Relaxed structures from a DFT study of Sb substituting for Si at the coincidence interface of tetragonal MoSi2(110) with Ti-terminated TiN(111)

They can include metastable forms and reference structures, such as a clean host or a free molecule. Learned potentials proposed many of the starting structures, and made any amorphous part.

A periodic cell (Mo27SbSi53), relaxed in r2SCAN:
81
Lattice="9.6053 0 0 0 9.6053 0 4.8027 4.8027 11.7272" pbc="T T T"
Mo 3.203 0.002 0.002
Mo 6.399 0.001 0.002
Mo 9.604 3.206 0.002
Mo 9.604 6.402 0.002
Si 1.668 1.672 1.246
Si 7.933 1.671 1.246
Si 1.668 7.937 1.246
Si 7.934 7.937 1.246
Si 4.801 1.605 1.287
Si 1.602 4.804 1.287
Si 4.801 4.804 1.286
Si 8 4.804 1.287
Si 4.801 8.003 1.287
Si 3.213 3.215 2.63
Si 6.39 3.216 2.63
Si 9.604 3.223 2.63
Si 3.212 6.393 2.63
Si 6.39 6.393 2.63
Si 9.604 6.386 2.63
Si 3.22 9.607 2.63
Si 6.383 9.606 2.63
Sb 9.604 9.607 2.587
Mo 1.628 1.632 3.938
Mo 4.801 1.606 3.913
Mo 7.973 1.631 3.938
Mo 1.603 4.804 3.913
Mo 4.801 4.804 3.915
Mo 7.999 4.804 3.913
Mo 1.628 7.977 3.938
Mo 4.801 8.002 3.913
Mo 7.974 7.977 3.938
Si 3.209 3.212 5.213
Si 6.393 3.213 5.213
Si 9.603 3.212 5.208
Si 3.209 6.396 5.213
Si 6.393 6.396 5.213
Si 9.604 6.396 5.208
Si 3.209 9.607 5.208
Si 6.393 9.607 5.208
Si 9.604 9.607 5.281
Si 4.801 4.804 6.539
Si 8.001 4.804 6.537
Si 11.206 4.804 6.537
Si 4.801 8.004 6.537
Si 7.994 7.996 6.541
Si 11.214 7.997 6.541
Si 4.801 11.209 6.537
Si 7.993 11.217 6.541
Si 11.214 11.217 6.541
Mo 6.402 3.204 7.823
Mo 9.604 3.205 7.823
Mo 12.806 3.203 7.823
Mo 6.401 6.404 7.823
Mo 9.604 6.403 7.823
Mo 12.806 6.404 7.823
Mo 6.4 9.607 7.823
Mo 9.604 9.607 7.822
Mo 12.808 9.607 7.823
Si 4.801 4.804 9.099
Si 8.005 4.804 9.107
Si 11.202 4.804 9.107
Si 4.801 8.008 9.107
Si 8.002 8.005 9.105
Si 11.205 8.006 9.105
Si 4.801 11.206 9.107
Si 8.002 11.208 9.105
Si 11.205 11.208 9.105
Si 6.401 6.404 10.426
Si 9.604 6.406 10.434
Si 12.806 6.404 10.426
Si 6.404 9.606 10.434
Si 9.604 9.607 10.425
Si 12.804 9.607 10.434
Si 6.402 12.809 10.426
Si 9.604 12.807 10.434
Si 12.806 12.809 10.426
Mo 4.801 4.804 11.668
Mo 8.012 8.015 11.72
Mo 11.195 8.015 11.72
Mo 8.012 11.198 11.719
Mo 11.195 11.198 11.72

A periodic cell (Mo24N27SbSi47Ti36), relaxed in r2SCAN with the first 30 atoms held:
135
Lattice="9.0347 0 0 4.4959 7.8367 0 1.122 0.6498 23.1592" pbc="T T T"
N 4.575 0.824 18.735
N 7.619 0.826 18.731
N 10.599 6.022 18.735
N 1.582 0.815 18.808
N 3.077 3.427 18.798
N 6.093 3.426 18.796
N 9.101 3.43 18.808
N 4.576 6.045 18.796
N 7.597 6.046 18.795
Ti 10.593 7.781 19.708
Ti 4.598 2.538 19.904
Ti 7.581 2.529 19.942
Ti 9.111 5.201 19.949
Ti 12.098 5.189 19.904
Ti 7.618 7.779 19.949
Ti 13.574 7.781 19.942
Ti 10.602 2.553 20.034
Ti 6.102 5.18 20.008
Si 3.794 1.314 22.154
Si 8.425 1.292 22.162
Si 6.063 2.586 22.18
Si 10.635 5.101 22.154
Si 12.868 6.437 22.18
Si 8.304 6.455 22.191
Mo 10.596 7.782 22.228
Mo 3.839 3.869 22.322
Mo 8.341 3.868 22.303
Mo 6.079 7.775 22.303
Si 10.629 2.568 22.502
Si 6.068 5.16 22.481
Mo 3.841 1.246 1.335
Si 6.098 2.558 1.34
Si 8.344 3.865 1.34
Mo 10.6 5.176 1.335
Si 3.827 6.48 1.34
Si 8.354 6.483 1.291
Si 6.078 7.778 1.34
Si 10.587 7.777 1.285
Mo 8.341 1.243 1.376
Si 1.603 2.573 1.409
Si 3.81 3.852 1.4
Mo 6.103 5.18 1.374
Si 2.725 0.598 3.603
Si 7.226 0.597 3.609
Si 4.951 1.888 3.602
Si 9.464 1.893 3.615
Mo 2.701 3.209 3.62
Mo 7.218 3.208 3.615
Si 4.974 4.525 3.619
Si 9.484 4.529 3.603
Si 7.203 5.817 3.618
Si 11.71 5.818 3.602
Mo 4.947 7.127 3.615
Mo 9.464 7.126 3.601
Si 8.345 6.477 5.85
Mo 3.832 1.247 5.867
Mo 8.349 1.247 5.86
Si 6.098 2.566 5.878
Si 10.622 2.563 5.864
Si 3.821 3.857 5.865
Si 8.325 3.855 5.876
Mo 6.076 5.164 5.873
Mo 10.597 5.166 5.867
Si 12.869 6.475 5.878
Si 6.06 7.766 5.876
Si 10.57 7.767 5.851
Si 2.707 0.598 8.142
Si 7.245 0.607 8.066
Si 4.952 1.9 8.144
Si 9.448 1.883 8.074
Mo 2.704 3.21 8.098
Si 9.475 4.512 8.142
Si 7.157 5.789 8.113
Si 11.721 5.812 8.144
Mo 9.459 7.122 8.097
Mo 7.21 3.213 8.151
Si 4.945 4.508 8.186
Mo 4.949 7.116 8.152
Si 10.596 2.547 10.149
Si 10.662 7.819 10.16
Mo 8.328 1.235 10.325
Mo 3.824 1.284 10.353
Mo 5.984 5.109 10.417
Mo 10.625 5.139 10.353
Si 6.102 2.526 10.49
Si 8.41 3.708 10.544
Si 3.744 3.813 10.506
Si 12.837 6.497 10.491
Si 5.975 7.91 10.544
Sb 8.319 6.462 10.553
Ti 10.626 2.568 12.634
Ti 4.619 2.601 12.739
Ti 12.162 5.177 12.74
Ti 10.589 7.779 12.66
Ti 7.587 2.576 12.782
Ti 9.107 5.137 12.81
Ti 7.56 7.809 12.809
Ti 13.617 7.766 12.782
Ti 6.108 5.185 12.954
N 3.094 1.707 13.887
N 6.096 1.693 13.889
N 9.115 1.692 13.885
N 4.585 4.301 13.947
N 10.627 4.299 13.887
N 9.098 6.915 13.909
N 12.108 6.91 13.889
N 7.617 4.292 13.951
N 6.085 6.937 13.952
Ti 1.576 0.822 15.115
Ti 4.612 0.825 15.063
Ti 7.597 0.814 15.06
Ti 3.082 3.431 15.094
Ti 6.101 3.423 15.136
Ti 9.106 3.423 15.115
Ti 4.577 6.053 15.137
Ti 7.607 6.051 15.148
Ti 10.618 6.054 15.063
N 4.577 2.563 16.342
N 7.619 2.559 16.346
N 10.617 2.562 16.348
N 9.111 5.156 16.346
N 12.108 5.159 16.342
N 7.578 7.801 16.347
N 10.598 7.784 16.305
N 13.618 7.8 16.346
N 6.095 5.176 16.384
Ti 6.103 1.704 17.546
Ti 9.077 6.902 17.548
Ti 12.122 6.91 17.546
Ti 3.087 1.69 17.585
Ti 9.108 1.687 17.592
Ti 4.594 4.306 17.617
Ti 7.59 4.301 17.639
Ti 10.61 4.301 17.585
Ti 6.081 6.908 17.639

A periodic cell (Mo24N27SbSi47Ti36), relaxed in r2SCAN with the first 30 atoms held:
135
Lattice="9.0347 0 0 4.4959 7.8367 0 1.122 0.6498 23.1592" pbc="T T T"
N 4.575 0.824 18.735
N 7.619 0.826 18.731
N 10.599 6.022 18.735
N 1.582 0.815 18.808
N 3.077 3.427 18.798
N 6.093 3.426 18.796
N 9.101 3.43 18.808
N 4.576 6.045 18.796
N 7.597 6.046 18.795
Ti 10.593 7.781 19.708
Ti 4.598 2.538 19.904
Ti 7.581 2.529 19.942
Ti 9.111 5.201 19.949
Ti 12.098 5.189 19.904
Ti 7.618 7.779 19.949
Ti 13.574 7.781 19.942
Ti 10.602 2.553 20.034
Ti 6.102 5.18 20.008
Si 3.794 1.314 22.154
Si 8.425 1.292 22.162
Si 6.063 2.586 22.18
Si 10.635 5.101 22.154
Si 12.868 6.437 22.18
Si 8.304 6.455 22.191
Mo 10.596 7.782 22.228
Mo 3.839 3.869 22.322
Mo 8.341 3.868 22.303
Mo 6.079 7.775 22.303
Si 10.629 2.568 22.502
Si 6.068 5.16 22.481
Mo 3.848 1.248 1.335
Si 6.104 2.56 1.341
Si 8.351 3.866 1.338
Mo 10.607 5.177 1.335
Si 3.834 6.481 1.34
Si 8.36 6.485 1.292
Si 6.085 7.78 1.339
Si 10.593 7.778 1.285
Mo 8.347 1.244 1.377
Si 1.61 2.575 1.409
Si 3.817 3.853 1.402
Mo 6.109 5.181 1.375
Si 2.739 0.601 3.602
Si 7.238 0.599 3.61
Si 4.965 1.891 3.601
Si 9.476 1.895 3.617
Mo 2.715 3.212 3.621
Mo 7.23 3.21 3.614
Si 4.99 4.529 3.626
Si 9.494 4.53 3.598
Si 7.216 5.819 3.619
Si 11.723 5.82 3.6
Mo 4.961 7.13 3.614
Mo 9.477 7.128 3.601
Mo 8.367 1.247 5.86
Mo 3.851 1.252 5.867
Si 6.118 2.571 5.879
Si 10.64 2.566 5.864
Si 3.844 3.86 5.868
Si 8.341 3.859 5.873
Mo 6.099 5.172 5.879
Mo 10.613 5.166 5.861
Si 8.36 6.479 5.857
Si 12.893 6.479 5.871
Si 6.085 7.769 5.87
Si 10.586 7.771 5.853
Si 2.732 0.595 8.14
Si 7.263 0.611 8.088
Si 4.975 1.906 8.135
Si 9.47 1.889 8.067
Mo 2.734 3.218 8.112
Mo 7.231 3.21 8.134
Si 9.479 4.518 8.137
Si 11.715 5.799 8.082
Mo 4.983 7.127 8.129
Mo 9.472 7.118 8.111
Si 4.994 4.513 8.201
Si 7.221 5.813 8.187
Si 10.57 2.578 10.142
Si 10.547 7.868 10.18
Mo 3.856 1.244 10.348
Mo 8.363 1.301 10.325
Mo 10.579 5.147 10.347
Mo 6.185 5.128 10.424
Si 6.135 2.554 10.484
Si 3.727 3.729 10.548
Si 8.409 3.81 10.515
Si 8.39 6.487 10.475
Sb 12.878 6.487 10.564
Si 6.121 7.952 10.551
Ti 10.624 2.559 12.627
Ti 9.054 5.176 12.737
Ti 7.574 7.752 12.742
Ti 10.574 7.767 12.671
Ti 4.606 2.58 12.754
Ti 7.578 2.592 12.768
Ti 12.105 5.132 12.81
Ti 13.635 7.809 12.839
Ti 6.073 5.181 12.961
N 3.086 1.685 13.877
N 6.097 1.689 13.887
N 9.105 1.709 13.893
N 7.599 4.298 13.943
N 10.587 4.295 13.886
N 9.086 6.905 13.892
N 12.1 6.912 13.908
N 4.564 4.287 13.957
N 6.083 6.934 13.952
Ti 4.598 0.815 15.048
Ti 1.583 0.821 15.116
Ti 7.586 0.818 15.073
Ti 3.077 3.423 15.105
Ti 6.078 3.419 15.137
Ti 9.1 3.428 15.101
Ti 4.562 6.044 15.149
Ti 7.596 6.056 15.136
Ti 10.594 6.052 15.064
N 4.569 2.557 16.343
N 7.612 2.562 16.344
N 10.606 2.56 16.348
N 9.101 5.158 16.343
N 12.097 5.154 16.346
N 7.576 7.797 16.344
N 10.589 7.782 16.305
N 13.617 7.801 16.347
N 6.088 5.173 16.384
Ti 6.099 1.704 17.546
Ti 9.075 6.903 17.547
Ti 12.12 6.908 17.547
Ti 3.084 1.689 17.583
Ti 9.105 1.687 17.593
Ti 4.591 4.306 17.624
Ti 7.588 4.3 17.633
Ti 10.606 4.3 17.584
Ti 6.078 6.907 17.639

A periodic cell (Mo24N27SbSi47Ti36), relaxed in r2SCAN with the first 30 atoms held:
135
Lattice="9.0347 0 0 4.4959 7.8367 0 1.122 0.6498 23.1592" pbc="T T T"
N 4.575 0.824 18.735
N 7.619 0.826 18.731
N 10.599 6.022 18.735
N 1.582 0.815 18.808
N 3.077 3.427 18.798
N 6.093 3.426 18.796
N 9.101 3.43 18.808
N 4.576 6.045 18.796
N 7.597 6.046 18.795
Ti 10.593 7.781 19.708
Ti 4.598 2.538 19.904
Ti 7.581 2.529 19.942
Ti 9.111 5.201 19.949
Ti 12.098 5.189 19.904
Ti 7.618 7.779 19.949
Ti 13.574 7.781 19.942
Ti 10.602 2.553 20.034
Ti 6.102 5.18 20.008
Si 3.794 1.314 22.154
Si 8.425 1.292 22.162
Si 6.063 2.586 22.18
Si 10.635 5.101 22.154
Si 12.868 6.437 22.18
Si 8.304 6.455 22.191
Mo 10.596 7.782 22.228
Mo 3.839 3.869 22.322
Mo 8.341 3.868 22.303
Mo 6.079 7.775 22.303
Si 10.629 2.568 22.502
Si 6.068 5.16 22.481
Mo 3.848 1.25 1.336
Si 6.104 2.562 1.341
Si 8.351 3.869 1.339
Mo 10.607 5.179 1.336
Si 3.834 6.483 1.341
Si 8.361 6.487 1.291
Si 6.084 7.782 1.339
Si 10.593 7.78 1.284
Mo 8.346 1.246 1.377
Si 1.609 2.577 1.408
Si 3.817 3.856 1.401
Mo 6.109 5.183 1.374
Si 2.737 0.605 3.603
Si 7.237 0.603 3.609
Si 4.963 1.895 3.601
Si 9.474 1.899 3.615
Mo 2.714 3.216 3.62
Mo 7.23 3.215 3.615
Si 4.989 4.534 3.624
Si 9.496 4.536 3.603
Si 7.219 5.826 3.612
Si 11.722 5.825 3.601
Mo 4.96 7.135 3.615
Mo 9.477 7.133 3.601
Mo 3.848 1.26 5.868
Mo 8.362 1.255 5.861
Si 6.117 2.575 5.877
Si 10.636 2.571 5.859
Si 3.837 3.867 5.859
Si 8.343 3.868 5.875
Mo 6.104 5.179 5.874
Mo 10.616 5.173 5.868
Si 8.362 6.487 5.857
Si 12.886 6.487 5.878
Si 6.08 7.774 5.876
Si 10.585 7.775 5.854
Si 2.728 0.599 8.145
Si 7.26 0.616 8.081
Si 4.974 1.903 8.141
Si 9.463 1.892 8.056
Mo 2.715 3.217 8.097
Si 5.016 4.549 8.118
Si 9.486 4.53 8.145
Si 11.734 5.83 8.141
Mo 9.47 7.129 8.103
Mo 7.226 3.224 8.151
Si 7.227 5.83 8.185
Mo 4.966 7.126 8.151
Si 10.539 2.515 10.136
Si 10.618 7.794 10.174
Mo 8.37 1.259 10.324
Mo 3.867 1.205 10.351
Mo 6.173 5.218 10.421
Mo 10.578 5.217 10.351
Si 6.202 2.475 10.508
Si 8.402 3.825 10.521
Si 8.398 6.508 10.477
Si 12.842 6.611 10.509
Si 6.072 7.846 10.521
Sb 3.818 3.856 10.566
Ti 10.608 2.558 12.629
Ti 9.058 5.177 12.737
Ti 7.57 7.746 12.737
Ti 10.571 7.769 12.663
Ti 4.62 2.54 12.81
Ti 7.593 2.581 12.784
Ti 12.109 5.208 12.81
Ti 13.624 7.768 12.784
Ti 6.076 5.166 12.96
N 3.078 1.679 13.882
N 6.108 1.679 13.908
N 9.11 1.69 13.88
N 7.603 4.292 13.944
N 10.595 4.3 13.881
N 6.079 6.925 13.944
N 9.08 6.905 13.892
N 12.102 6.928 13.909
N 4.557 4.285 13.957
Ti 1.581 0.816 15.103
Ti 4.595 0.804 15.062
Ti 7.593 0.811 15.069
Ti 3.074 3.427 15.103
Ti 6.082 3.419 15.146
Ti 9.102 3.43 15.103
Ti 4.564 6.038 15.147
Ti 7.597 6.046 15.133
Ti 10.591 6.05 15.062
N 4.567 2.556 16.346
N 7.617 2.56 16.345
N 10.607 2.556 16.345
N 9.102 5.156 16.343
N 12.097 5.154 16.346
N 7.574 7.794 16.344
N 10.592 7.78 16.308
N 13.618 7.797 16.345
N 6.089 5.172 16.385
Ti 6.1 1.704 17.548
Ti 9.074 6.901 17.547
Ti 12.12 6.908 17.547
Ti 3.083 1.689 17.584
Ti 9.105 1.686 17.592
Ti 4.591 4.304 17.624
Ti 7.588 4.3 17.635
Ti 10.607 4.299 17.584
Ti 6.079 6.907 17.635

A periodic cell (Mo24N27SbSi47Ti36), relaxed in r2SCAN with the first 30 atoms held:
135
Lattice="9.0347 0 0 4.4959 7.8367 0 1.122 0.6498 23.1592" pbc="T T T"
N 4.575 0.824 18.735
N 7.619 0.826 18.731
N 10.599 6.022 18.735
N 1.582 0.815 18.808
N 3.077 3.427 18.798
N 6.093 3.426 18.796
N 9.101 3.43 18.808
N 4.576 6.045 18.796
N 7.597 6.046 18.795
Ti 10.593 7.781 19.708
Ti 4.598 2.538 19.904
Ti 7.581 2.529 19.942
Ti 9.111 5.201 19.949
Ti 12.098 5.189 19.904
Ti 7.618 7.779 19.949
Ti 13.574 7.781 19.942
Ti 10.602 2.553 20.034
Ti 6.102 5.18 20.008
Si 3.794 1.314 22.154
Si 8.425 1.292 22.162
Si 6.063 2.586 22.18
Si 10.635 5.101 22.154
Si 12.868 6.437 22.18
Si 8.304 6.455 22.191
Mo 10.596 7.782 22.228
Mo 3.839 3.869 22.322
Mo 8.341 3.868 22.303
Mo 6.079 7.775 22.303
Si 10.629 2.568 22.502
Si 6.068 5.16 22.481
Mo 3.843 1.248 1.335
Si 6.1 2.561 1.339
Si 8.346 3.868 1.339
Mo 10.601 5.178 1.335
Si 3.828 6.482 1.34
Si 8.355 6.486 1.292
Si 6.079 7.781 1.339
Si 10.588 7.779 1.286
Mo 8.342 1.245 1.377
Si 1.604 2.576 1.409
Si 3.812 3.855 1.402
Mo 6.104 5.182 1.375
Si 2.728 0.603 3.601
Si 7.228 0.601 3.611
Si 4.956 1.894 3.596
Si 9.466 1.897 3.616
Mo 2.705 3.214 3.62
Mo 7.221 3.212 3.614
Si 4.979 4.532 3.626
Si 9.485 4.533 3.603
Si 7.206 5.821 3.619
Si 11.712 5.822 3.6
Mo 4.949 7.132 3.614
Mo 9.466 7.13 3.601
Mo 8.352 1.25 5.861
Mo 3.839 1.256 5.861
Si 6.104 2.575 5.876
Si 10.623 2.57 5.864
Si 3.828 3.866 5.866
Si 8.326 3.862 5.877
Mo 6.084 5.175 5.879
Mo 10.6 5.17 5.867
Si 8.346 6.479 5.858
Si 12.869 6.478 5.872
Si 6.062 7.767 5.869
Si 10.572 7.771 5.854
Si 2.743 0.613 8.081
Si 7.241 0.611 8.076
Si 4.965 1.913 8.137
Si 9.449 1.89 8.08
Mo 2.713 3.216 8.108
Mo 7.216 3.216 8.137
Si 9.469 4.523 8.135
Si 11.721 5.817 8.136
Mo 4.938 7.114 8.132
Mo 9.448 7.118 8.113
Si 4.962 4.518 8.192
Si 7.197 5.806 8.194
Si 10.552 2.666 10.156
Si 10.598 7.824 10.169
Mo 3.887 1.264 10.345
Mo 8.291 1.272 10.325
Mo 10.598 5.175 10.35
Mo 6.069 5.097 10.425
Si 6.108 2.523 10.488
Si 3.767 3.816 10.508
Si 8.352 3.817 10.514
Si 8.463 6.475 10.504
Si 12.736 6.499 10.503
Sb 6.061 7.829 10.575
Ti 10.629 2.572 12.64
Ti 4.613 2.592 12.742
Ti 12.147 5.171 12.748
Ti 10.583 7.769 12.657
Ti 7.582 2.584 12.768
Ti 9.075 5.169 12.753
Ti 7.621 7.765 12.803
Ti 13.578 7.767 12.835
Ti 6.093 5.186 12.963
N 3.093 1.695 13.883
N 6.097 1.694 13.887
N 9.11 1.699 13.887
N 4.574 4.296 13.949
N 7.612 4.296 13.944
N 10.609 4.301 13.873
N 9.105 6.902 13.911
N 12.093 6.902 13.909
N 6.087 6.942 13.952
Ti 1.581 0.82 15.115
Ti 4.61 0.824 15.061
Ti 7.59 0.819 15.071
Ti 3.083 3.428 15.094
Ti 6.092 3.422 15.134
Ti 9.101 3.425 15.103
Ti 4.573 6.046 15.146
Ti 10.607 6.047 15.058
Ti 7.6 6.051 15.146
N 4.573 2.562 16.341
N 7.617 2.561 16.344
N 10.612 2.562 16.345
N 9.107 5.155 16.344
N 12.103 5.154 16.343
N 7.578 7.8 16.346
N 10.595 7.782 16.307
N 13.618 7.801 16.348
N 6.092 5.174 16.385
Ti 6.101 1.706 17.545
Ti 9.076 6.902 17.549
Ti 12.121 6.909 17.547
Ti 3.085 1.69 17.584
Ti 9.107 1.688 17.593
Ti 4.593 4.306 17.62
Ti 7.59 4.3 17.636
Ti 10.608 4.3 17.584
Ti 6.08 6.909 17.639

A periodic cell (Mo24N27SbSi47Ti36), relaxed in r2SCAN with the first 30 atoms held:
135
Lattice="9.0347 0 0 4.4959 7.8367 0 1.122 0.6498 23.1592" pbc="T T T"
N 4.575 0.824 18.735
N 7.619 0.826 18.731
N 10.599 6.022 18.735
N 1.582 0.815 18.808
N 3.077 3.427 18.798
N 6.093 3.426 18.796
N 9.101 3.43 18.808
N 4.576 6.045 18.796
N 7.597 6.046 18.795
Ti 10.593 7.781 19.708
Ti 4.598 2.538 19.904
Ti 7.581 2.529 19.942
Ti 9.111 5.201 19.949
Ti 12.098 5.189 19.904
Ti 7.618 7.779 19.949
Ti 13.574 7.781 19.942
Ti 10.602 2.553 20.034
Ti 6.102 5.18 20.008
Si 3.794 1.314 22.154
Si 8.425 1.292 22.162
Si 6.063 2.586 22.18
Si 10.635 5.101 22.154
Si 12.868 6.437 22.18
Si 8.304 6.455 22.191
Mo 10.596 7.782 22.228
Mo 3.839 3.869 22.322
Mo 8.341 3.868 22.303
Mo 6.079 7.775 22.303
Si 10.629 2.568 22.502
Si 6.068 5.16 22.481
Mo 3.845 1.248 1.338
Si 6.102 2.561 1.339
Si 8.347 3.867 1.338
Mo 10.604 5.177 1.338
Si 3.831 6.482 1.339
Si 8.359 6.486 1.29
Si 6.081 7.78 1.338
Si 10.59 7.779 1.284
Mo 8.343 1.245 1.378
Si 1.604 2.574 1.403
Si 3.813 3.854 1.399
Mo 6.106 5.182 1.376
Si 2.731 0.601 3.602
Si 7.234 0.602 3.612
Si 4.959 1.89 3.6
Si 9.467 1.896 3.616
Mo 2.703 3.211 3.615
Mo 7.225 3.212 3.618
Si 4.988 4.534 3.615
Si 9.489 4.533 3.602
Si 7.216 5.825 3.613
Si 11.715 5.825 3.6
Mo 4.955 7.132 3.618
Mo 9.472 7.131 3.604
Si 3.801 3.847 5.799
Mo 3.843 1.254 5.874
Mo 8.355 1.251 5.865
Si 6.116 2.568 5.878
Si 10.62 2.563 5.868
Si 8.338 3.864 5.88
Mo 6.106 5.182 5.862
Mo 10.608 5.173 5.874
Si 8.354 6.483 5.857
Si 12.879 6.49 5.878
Si 6.074 7.773 5.88
Si 10.579 7.772 5.854
Si 7.263 0.619 8.102
Si 9.461 1.892 8.082
Mo 2.666 3.189 8.111
Mo 9.455 7.121 8.124
Si 2.706 0.611 8.163
Si 4.973 1.804 8.154
Mo 7.26 3.201 8.162
Si 9.484 4.506 8.163
Si 7.269 5.855 8.226
Si 11.648 5.879 8.154
Mo 4.962 7.168 8.163
Sb 4.938 4.505 8.251
Si 10.568 2.532 10.164
Si 10.62 7.796 10.201
Mo 8.35 1.248 10.348
Mo 3.851 1.249 10.367
Mo 10.607 5.182 10.367
Si 6.136 2.521 10.533
Si 8.406 3.806 10.542
Mo 6.15 5.206 10.498
Si 8.398 6.509 10.51
Si 12.848 6.531 10.533
Si 6.058 7.86 10.541
Si 3.645 3.756 10.668
Ti 10.634 2.573 12.635
Ti 9.065 5.178 12.745
Ti 7.574 7.752 12.744
Ti 10.58 7.774 12.673
Ti 4.614 2.585 12.768
Ti 7.592 2.583 12.786
Ti 12.145 5.181 12.768
Ti 13.625 7.766 12.787
Ti 6.087 5.173 12.998
N 3.088 1.687 13.879
N 6.103 1.688 13.9
N 9.117 1.694 13.883
N 10.607 4.304 13.878
N 9.088 6.909 13.895
N 12.108 6.919 13.901
N 4.565 4.29 13.966
N 7.615 4.293 13.955
N 6.086 6.935 13.955
Ti 1.581 0.818 15.107
Ti 4.602 0.815 15.055
Ti 7.598 0.814 15.069
Ti 3.081 3.43 15.102
Ti 9.104 3.429 15.106
Ti 7.609 6.053 15.145
Ti 10.604 6.05 15.054
Ti 6.09 3.415 15.15
Ti 4.565 6.047 15.151
N 4.569 2.558 16.345
N 7.621 2.56 16.347
N 10.611 2.559 16.346
N 9.109 5.157 16.344
N 12.099 5.155 16.345
N 7.578 7.799 16.345
N 10.594 7.782 16.304
N 13.62 7.801 16.347
N 6.092 5.174 16.389
Ti 6.101 1.704 17.546
Ti 9.076 6.902 17.548
Ti 12.121 6.909 17.546
Ti 3.086 1.689 17.583
Ti 9.107 1.687 17.593
Ti 4.592 4.305 17.625
Ti 7.59 4.3 17.637
Ti 10.609 4.301 17.583
Ti 6.08 6.908 17.637

A periodic cell (Mo24N27SbSi47Ti36), relaxed in r2SCAN with the first 30 atoms held:
135
Lattice="9.0347 0 0 4.4959 7.8367 0 1.122 0.6498 23.1592" pbc="T T T"
N 4.575 0.824 18.735
N 7.619 0.826 18.731
N 10.599 6.022 18.735
N 1.582 0.815 18.808
N 3.077 3.427 18.798
N 6.093 3.426 18.796
N 9.101 3.43 18.808
N 4.576 6.045 18.796
N 7.597 6.046 18.795
Ti 10.593 7.781 19.708
Ti 4.598 2.538 19.904
Ti 7.581 2.529 19.942
Ti 9.111 5.201 19.949
Ti 12.098 5.189 19.904
Ti 7.618 7.779 19.949
Ti 13.574 7.781 19.942
Ti 10.602 2.553 20.034
Ti 6.102 5.18 20.008
Si 3.794 1.314 22.154
Si 8.425 1.292 22.162
Si 6.063 2.586 22.18
Si 10.635 5.101 22.154
Si 12.868 6.437 22.18
Si 8.304 6.455 22.191
Mo 10.596 7.782 22.228
Mo 3.839 3.869 22.322
Mo 8.341 3.868 22.303
Mo 6.079 7.775 22.303
Si 10.629 2.568 22.502
Si 6.068 5.16 22.481
Mo 3.845 1.248 1.337
Si 6.102 2.561 1.34
Si 8.348 3.867 1.338
Mo 10.604 5.178 1.337
Si 3.831 6.482 1.339
Si 8.358 6.486 1.289
Si 6.081 7.781 1.338
Si 10.593 7.78 1.278
Mo 8.345 1.246 1.378
Si 1.606 2.575 1.409
Si 3.812 3.853 1.4
Mo 6.105 5.181 1.375
Si 2.73 0.606 3.602
Si 7.234 0.603 3.611
Si 4.958 1.894 3.6
Si 9.468 1.896 3.617
Mo 2.706 3.213 3.623
Mo 7.224 3.212 3.617
Si 4.977 4.528 3.618
Si 9.492 4.531 3.602
Si 7.205 5.819 3.608
Si 11.717 5.823 3.6
Mo 4.953 7.132 3.617
Mo 9.476 7.134 3.596
Si 8.383 6.501 5.787
Mo 3.838 1.255 5.874
Mo 8.357 1.253 5.865
Si 6.104 2.571 5.881
Si 10.629 2.569 5.864
Si 3.83 3.864 5.866
Si 8.333 3.854 5.874
Mo 6.074 5.164 5.858
Mo 10.606 5.169 5.874
Si 12.874 6.479 5.881
Si 6.062 7.775 5.874
Si 10.588 7.778 5.86
Si 7.248 0.61 8.094
Si 9.446 1.884 8.094
Mo 2.721 3.222 8.122
Mo 9.508 7.153 8.113
Si 2.709 0.7 8.154
Si 4.976 1.893 8.162
Mo 7.214 3.175 8.161
Si 4.904 4.486 8.238
Si 9.562 4.466 8.154
Sb 7.235 5.836 8.237
Si 11.725 5.838 8.162
Mo 4.916 7.142 8.162
Si 10.59 2.546 10.177
Si 10.633 7.804 10.19
Mo 8.349 1.248 10.348
Mo 3.841 1.247 10.367
Mo 10.6 5.175 10.367
Si 6.117 2.518 10.513
Si 3.745 3.815 10.542
Mo 6.031 5.138 10.497
Si 12.836 6.518 10.514
Si 8.402 3.789 10.56
Si 8.468 6.55 10.634
Si 6.04 7.865 10.56
Ti 10.622 2.566 12.643
Ti 4.61 2.591 12.748
Ti 12.148 5.174 12.749
Ti 10.566 7.765 12.667
Ti 7.585 2.578 12.785
Ti 9.069 5.166 12.767
Ti 7.566 7.761 12.767
Ti 13.617 7.763 12.785
Ti 6.095 5.177 12.996
N 3.087 1.691 13.88
N 6.092 1.687 13.892
N 9.111 1.69 13.886
N 10.61 4.301 13.88
N 9.086 6.908 13.914
N 12.102 6.91 13.892
N 4.569 4.292 13.958
N 7.614 4.288 13.958
N 6.081 6.936 13.959
Ti 1.577 0.817 15.111
Ti 4.601 0.821 15.057
Ti 7.593 0.811 15.062
Ti 3.08 3.43 15.096
Ti 6.091 3.414 15.146
Ti 9.101 3.426 15.11
Ti 4.564 6.049 15.147
Ti 10.609 6.046 15.057
Ti 7.606 6.051 15.15
N 4.569 2.558 16.344
N 7.618 2.557 16.346
N 10.612 2.559 16.347
N 9.108 5.154 16.347
N 12.1 5.155 16.344
N 7.575 7.8 16.347
N 10.593 7.781 16.304
N 13.617 7.801 16.347
N 6.091 5.173 16.389
Ti 6.101 1.704 17.546
Ti 9.076 6.902 17.548
Ti 12.121 6.909 17.546
Ti 3.085 1.689 17.584
Ti 9.105 1.686 17.592
Ti 4.592 4.305 17.621
Ti 7.589 4.3 17.639
Ti 10.608 4.3 17.584
Ti 6.079 6.908 17.64
